Relaxed surfaces of Na2Sm2Ti3O10 (I4/mmm)

Miller indices refer to the conventional cell with roughly a = 3.8 Å, c = 28.7 Å. A slab's termination, or an adsorbate's site, needn't be the most stable one. Unless it was free, the lattice is the bulk crystal's, which may come from another functional.

A (001) slab (2 Na, 10 O, 2 Sm and 3 Ti atoms), relaxed in r2SCAN with the first 10 atoms held:
17
Lattice="3.802 0 0 0 3.802 0 0 0 27.4975" pbc="T T F"
Na 0 0 6.552
O 1.901 1.901 6.592
Ti 1.901 1.901 8.332
O 1.901 0 8.77
O 0 1.901 8.77
Sm 0 0 10.36
O 1.901 1.901 10.585
O 1.901 0 12.499
O 0 1.901 12.499
Ti 1.901 1.901 12.499
O 1.901 1.901 14.412
Sm 0 0 14.637
O 1.901 0 16.228
O 0 1.901 16.228
Ti 1.901 1.901 16.666
Na 0 0 18.445
O 1.901 1.901 18.405

A (001) slab with CO added as an adsorbate (1 C, 8 Na, 41 O, 8 Sm and 12 Ti atoms), relaxed in r2SCAN with the first 40 atoms held:
70
Lattice="7.604 0 0 0 7.604 0 0 0 27.4975" pbc="T T F"
Na 0 0 6.552
Na 3.802 0 6.552
O 1.901 1.901 6.592
O 5.703 1.901 6.592
Na 0 3.802 6.552
Na 3.802 3.802 6.552
O 1.901 5.703 6.592
O 5.703 5.703 6.592
Ti 1.901 1.901 8.332
Ti 5.703 1.901 8.332
Ti 1.901 5.703 8.332
Ti 5.703 5.703 8.332
O 1.901 0 8.77
O 5.703 0 8.77
O 0 1.901 8.77
O 3.802 1.901 8.77
O 1.901 3.802 8.77
O 5.703 3.802 8.77
O 0 5.703 8.77
O 3.802 5.703 8.77
Sm 0 0 10.36
Sm 3.802 0 10.36
Sm 0 3.802 10.36
Sm 3.802 3.802 10.36
O 1.901 1.901 10.585
O 5.703 1.901 10.585
O 1.901 5.703 10.585
O 5.703 5.703 10.585
O 1.901 0 12.499
O 5.703 0 12.499
O 0 1.901 12.499
Ti 1.901 1.901 12.499
O 3.802 1.901 12.499
Ti 5.703 1.901 12.499
O 1.901 3.802 12.499
O 5.703 3.802 12.499
O 0 5.703 12.499
Ti 1.901 5.703 12.499
O 3.802 5.703 12.499
Ti 5.703 5.703 12.499
O 5.525 1.828 14.422
O 2.002 2.075 14.423
O 1.716 5.617 14.424
O 5.811 5.855 14.421
Sm 0.129 3.732 14.621
Sm 3.867 3.66 14.613
Sm 0.06 7.457 14.626
Sm 3.934 7.524 14.608
O 2.16 0.003 16.122
O 0.001 1.655 16.113
O 3.803 5.455 16.102
O 5.965 3.805 16.151
O 5.382 0.003 16.403
O 1.573 3.808 16.436
O 3.802 2.241 16.453
O 7.603 6.051 16.471
Ti 1.913 1.866 16.677
Ti 5.731 1.89 16.681
Ti 1.934 5.697 16.692
Ti 5.71 5.669 16.693
Na 0.019 0.085 18.414
O 1.78 1.721 18.396
O 5.904 1.937 18.401
Na 3.828 3.865 18.418
O 5.546 5.561 18.41
O 2.144 5.793 18.404
Na 3.802 7.541 18.43
Na 0.028 3.59 18.458
C 0.043 5.308 20.458
O 7.6 6.339 20.915

A (001) slab with CO added as an adsorbate (1 C, 8 Na, 41 O, 8 Sm and 12 Ti atoms), relaxed in r2SCAN with the first 40 atoms held:
70
Lattice="7.604 0 0 0 7.604 0 0 0 27.4975" pbc="T T F"
Na 0 0 6.552
Na 3.802 0 6.552
O 1.901 1.901 6.592
O 5.703 1.901 6.592
Na 0 3.802 6.552
Na 3.802 3.802 6.552
O 1.901 5.703 6.592
O 5.703 5.703 6.592
Ti 1.901 1.901 8.332
Ti 5.703 1.901 8.332
Ti 1.901 5.703 8.332
Ti 5.703 5.703 8.332
O 1.901 0 8.77
O 5.703 0 8.77
O 0 1.901 8.77
O 3.802 1.901 8.77
O 1.901 3.802 8.77
O 5.703 3.802 8.77
O 0 5.703 8.77
O 3.802 5.703 8.77
Sm 0 0 10.36
Sm 3.802 0 10.36
Sm 0 3.802 10.36
Sm 3.802 3.802 10.36
O 1.901 1.901 10.585
O 5.703 1.901 10.585
O 1.901 5.703 10.585
O 5.703 5.703 10.585
O 1.901 0 12.499
O 5.703 0 12.499
O 0 1.901 12.499
Ti 1.901 1.901 12.499
O 3.802 1.901 12.499
Ti 5.703 1.901 12.499
O 1.901 3.802 12.499
O 5.703 3.802 12.499
O 0 5.703 12.499
Ti 1.901 5.703 12.499
O 3.802 5.703 12.499
Ti 5.703 5.703 12.499
O 1.994 1.72 14.423
O 5.529 1.989 14.422
O 5.796 5.532 14.422
O 1.721 5.806 14.423
Sm 0.14 0.074 14.624
Sm 3.873 0.142 14.614
Sm 0.069 3.945 14.619
Sm 3.943 3.865 14.611
O 7.602 2.159 16.122
O 2.151 3.803 16.102
O 3.798 5.96 16.115
O 5.958 7.603 16.13
O 3.798 1.566 16.444
O 5.366 3.797 16.435
O 7.597 5.37 16.448
O 1.56 0.001 16.461
Ti 1.906 1.937 16.691
Ti 5.736 1.905 16.693
Ti 1.931 5.709 16.681
Ti 5.7 5.729 16.681
O 5.901 1.817 18.41
O 1.826 2.149 18.405
Na 0.056 3.792 18.418
Na 3.761 3.848 18.431
O 2.102 5.598 18.396
O 5.593 5.887 18.399
Na 3.833 7.544 18.416
Na 7.528 7.558 18.431
C 0.178 1.302 20.692
O 0.16 2.246 21.31

A (001) slab with CO added as an adsorbate (1 C, 8 Na, 41 O, 8 Sm and 12 Ti atoms), relaxed in r2SCAN with the first 40 atoms held:
70
Lattice="7.604 0 0 0 7.604 0 0 0 27.4975" pbc="T T F"
Na 0 0 6.552
Na 3.802 0 6.552
O 1.901 1.901 6.592
O 5.703 1.901 6.592
Na 0 3.802 6.552
Na 3.802 3.802 6.552
O 1.901 5.703 6.592
O 5.703 5.703 6.592
Ti 1.901 1.901 8.332
Ti 5.703 1.901 8.332
Ti 1.901 5.703 8.332
Ti 5.703 5.703 8.332
O 1.901 0 8.77
O 5.703 0 8.77
O 0 1.901 8.77
O 3.802 1.901 8.77
O 1.901 3.802 8.77
O 5.703 3.802 8.77
O 0 5.703 8.77
O 3.802 5.703 8.77
Sm 0 0 10.36
Sm 3.802 0 10.36
Sm 0 3.802 10.36
Sm 3.802 3.802 10.36
O 1.901 1.901 10.585
O 5.703 1.901 10.585
O 1.901 5.703 10.585
O 5.703 5.703 10.585
O 1.901 0 12.499
O 5.703 0 12.499
O 0 1.901 12.499
Ti 1.901 1.901 12.499
O 3.802 1.901 12.499
Ti 5.703 1.901 12.499
O 1.901 3.802 12.499
O 5.703 3.802 12.499
O 0 5.703 12.499
Ti 1.901 5.703 12.499
O 3.802 5.703 12.499
Ti 5.703 5.703 12.499
O 1.914 1.691 14.418
O 5.689 2.103 14.417
O 5.692 5.496 14.417
O 1.912 5.918 14.417
Sm 0.113 0.001 14.642
Sm 3.905 3.8 14.644
Sm 7.49 3.8 14.64
Sm 3.698 0.002 14.653
O 1.902 3.802 16.037
O 5.705 7.602 16.054
O 0 1.904 16.203
O 3.8 1.902 16.247
O 3.802 5.702 16.243
O 7.603 5.7 16.205
O 1.888 0.003 16.444
O 5.702 3.8 16.429
Ti 1.896 1.938 16.667
Ti 5.707 1.866 16.667
Ti 1.897 5.67 16.664
Ti 5.707 5.732 16.66
O 5.738 1.699 18.395
O 1.861 2.144 18.395
Na 3.723 3.828 18.404
O 1.875 5.481 18.389
O 5.728 5.889 18.392
Na 7.546 7.587 18.433
Na 0.049 3.807 18.455
Na 3.953 7.566 18.494
C 2.818 0.922 20.688
O 2.257 1.484 21.489

A (001) slab (8 Na, 40 O, 8 Sm and 12 Ti atoms), relaxed in r2SCAN with the first 40 atoms held:
68
Lattice="7.604 0 0 0 7.604 0 0 0 27.4975" pbc="T T F"
Na 0 0 6.552
Na 3.802 0 6.552
O 1.901 1.901 6.592
O 5.703 1.901 6.592
Na 0 3.802 6.552
Na 3.802 3.802 6.552
O 1.901 5.703 6.592
O 5.703 5.703 6.592
Ti 1.901 1.901 8.332
Ti 5.703 1.901 8.332
Ti 1.901 5.703 8.332
Ti 5.703 5.703 8.332
O 1.901 0 8.77
O 5.703 0 8.77
O 0 1.901 8.77
O 3.802 1.901 8.77
O 1.901 3.802 8.77
O 5.703 3.802 8.77
O 0 5.703 8.77
O 3.802 5.703 8.77
Sm 0 0 10.36
Sm 3.802 0 10.36
Sm 0 3.802 10.36
Sm 3.802 3.802 10.36
O 1.901 1.901 10.585
O 5.703 1.901 10.585
O 1.901 5.703 10.585
O 5.703 5.703 10.585
O 1.901 0 12.499
O 5.703 0 12.499
O 0 1.901 12.499
Ti 1.901 1.901 12.499
O 3.802 1.901 12.499
Ti 5.703 1.901 12.499
O 1.901 3.802 12.499
O 5.703 3.802 12.499
O 0 5.703 12.499
Ti 1.901 5.703 12.499
O 3.802 5.703 12.499
Ti 5.703 5.703 12.499
O 5.521 1.816 14.423
O 1.999 2.074 14.423
O 1.72 5.617 14.423
O 5.8 5.875 14.423
Sm 0.139 3.724 14.616
Sm 3.873 3.657 14.62
Sm 0.071 7.46 14.62
Sm 3.94 7.528 14.617
O 2.166 0.002 16.129
O 0 1.643 16.115
O 5.969 3.803 16.131
O 3.803 5.445 16.117
O 5.364 0.003 16.44
O 1.561 3.806 16.442
O 3.801 2.248 16.459
O 7.603 6.051 16.459
Ti 1.908 1.868 16.69
Ti 5.735 1.893 16.691
Ti 1.933 5.695 16.69
Ti 5.711 5.67 16.69
Na 0.042 0.048 18.424
O 1.792 1.707 18.406
O 5.914 1.983 18.406
Na 7.571 3.742 18.418
Na 3.843 3.851 18.423
O 5.595 5.511 18.406
O 2.113 5.787 18.406
Na 3.771 7.54 18.419

A (001) slab (8 Na, 40 O, 8 Sm and 12 Ti atoms), relaxed in HSE06+D4 with the first 40 atoms held:
68
Lattice="7.604 0 0 0 7.604 0 0 0 27.4975" pbc="T T F"
Na 0 0 6.552
Na 3.802 0 6.552
O 1.901 1.901 6.592
O 5.703 1.901 6.592
Na 0 3.802 6.552
Na 3.802 3.802 6.552
O 1.901 5.703 6.592
O 5.703 5.703 6.592
Ti 1.901 1.901 8.332
Ti 5.703 1.901 8.332
Ti 1.901 5.703 8.332
Ti 5.703 5.703 8.332
O 1.901 0 8.77
O 5.703 0 8.77
O 0 1.901 8.77
O 3.802 1.901 8.77
O 1.901 3.802 8.77
O 5.703 3.802 8.77
O 0 5.703 8.77
O 3.802 5.703 8.77
Sm 0 0 10.36
Sm 3.802 0 10.36
Sm 0 3.802 10.36
Sm 3.802 3.802 10.36
O 1.901 1.901 10.585
O 5.703 1.901 10.585
O 1.901 5.703 10.585
O 5.703 5.703 10.585
O 1.901 0 12.499
O 5.703 0 12.499
O 0 1.901 12.499
Ti 1.901 1.901 12.499
O 3.802 1.901 12.499
Ti 5.703 1.901 12.499
O 1.901 3.802 12.499
O 5.703 3.802 12.499
O 0 5.703 12.499
Ti 1.901 5.703 12.499
O 3.802 5.703 12.499
Ti 5.703 5.703 12.499
O 5.517 1.813 14.395
O 1.999 2.08 14.394
O 1.715 5.614 14.395
O 5.801 5.882 14.395
Sm 3.874 3.645 14.586
Sm 0.151 3.725 14.584
Sm 0.072 7.448 14.586
Sm 3.952 7.528 14.583
O 0.004 1.653 16.052
O 5.957 3.8 16.064
O 3.806 5.455 16.052
O 2.154 7.602 16.063
O 5.386 0 16.382
O 3.804 2.224 16.398
O 1.583 3.802 16.383
O 0.002 6.026 16.397
Ti 1.911 1.863 16.619
Ti 5.74 1.89 16.619
Ti 1.938 5.692 16.619
Ti 5.713 5.665 16.619
O 1.794 1.701 18.321
O 5.919 1.985 18.321
O 5.596 5.504 18.321
O 2.116 5.789 18.321
Na 0.048 0.046 18.36
Na 7.573 3.736 18.358
Na 3.848 3.849 18.36
Na 3.772 7.536 18.359

A (001) slab with CO added as an adsorbate (1 C, 8 Na, 41 O, 8 Sm and 12 Ti atoms), relaxed in HSE06+D4 with the first 40 atoms held:
70
Lattice="7.604 0 0 0 7.604 0 0 0 27.4975" pbc="T T F"
Na 0 0 6.552
Na 3.802 0 6.552
O 1.901 1.901 6.592
O 5.703 1.901 6.592
Na 0 3.802 6.552
Na 3.802 3.802 6.552
O 1.901 5.703 6.592
O 5.703 5.703 6.592
Ti 1.901 1.901 8.332
Ti 5.703 1.901 8.332
Ti 1.901 5.703 8.332
Ti 5.703 5.703 8.332
O 1.901 0 8.77
O 5.703 0 8.77
O 0 1.901 8.77
O 3.802 1.901 8.77
O 1.901 3.802 8.77
O 5.703 3.802 8.77
O 0 5.703 8.77
O 3.802 5.703 8.77
Sm 0 0 10.36
Sm 3.802 0 10.36
Sm 0 3.802 10.36
Sm 3.802 3.802 10.36
O 1.901 1.901 10.585
O 5.703 1.901 10.585
O 1.901 5.703 10.585
O 5.703 5.703 10.585
O 1.901 0 12.499
O 5.703 0 12.499
O 0 1.901 12.499
Ti 1.901 1.901 12.499
O 3.802 1.901 12.499
Ti 5.703 1.901 12.499
O 1.901 3.802 12.499
O 5.703 3.802 12.499
O 0 5.703 12.499
Ti 1.901 5.703 12.499
O 3.802 5.703 12.499
Ti 5.703 5.703 12.499
O 1.992 1.716 14.393
O 5.532 1.992 14.391
O 5.793 5.524 14.393
O 1.719 5.811 14.393
Sm 0.153 0.075 14.593
Sm 3.874 0.148 14.581
Sm 3.956 3.861 14.584
Sm 0.07 3.952 14.588
O 2.127 3.811 16.035
O 5.935 0.004 16.06
O 0.006 2.138 16.065
O 3.805 5.938 16.055
O 1.608 0.008 16.401
O 3.806 1.616 16.367
O 5.413 3.803 16.38
O 0.001 5.418 16.381
Ti 1.914 1.945 16.621
Ti 5.745 1.908 16.623
Ti 1.941 5.715 16.612
Ti 5.706 5.736 16.612
O 5.891 1.792 18.327
O 1.841 2.16 18.32
Na 0.095 3.82 18.346
O 2.093 5.583 18.315
O 5.601 5.901 18.318
Na 3.767 3.862 18.374
Na 3.87 7.575 18.358
Na 7.527 7.553 18.365
C 0.212 1.309 20.66
O 0.2 2.251 21.271
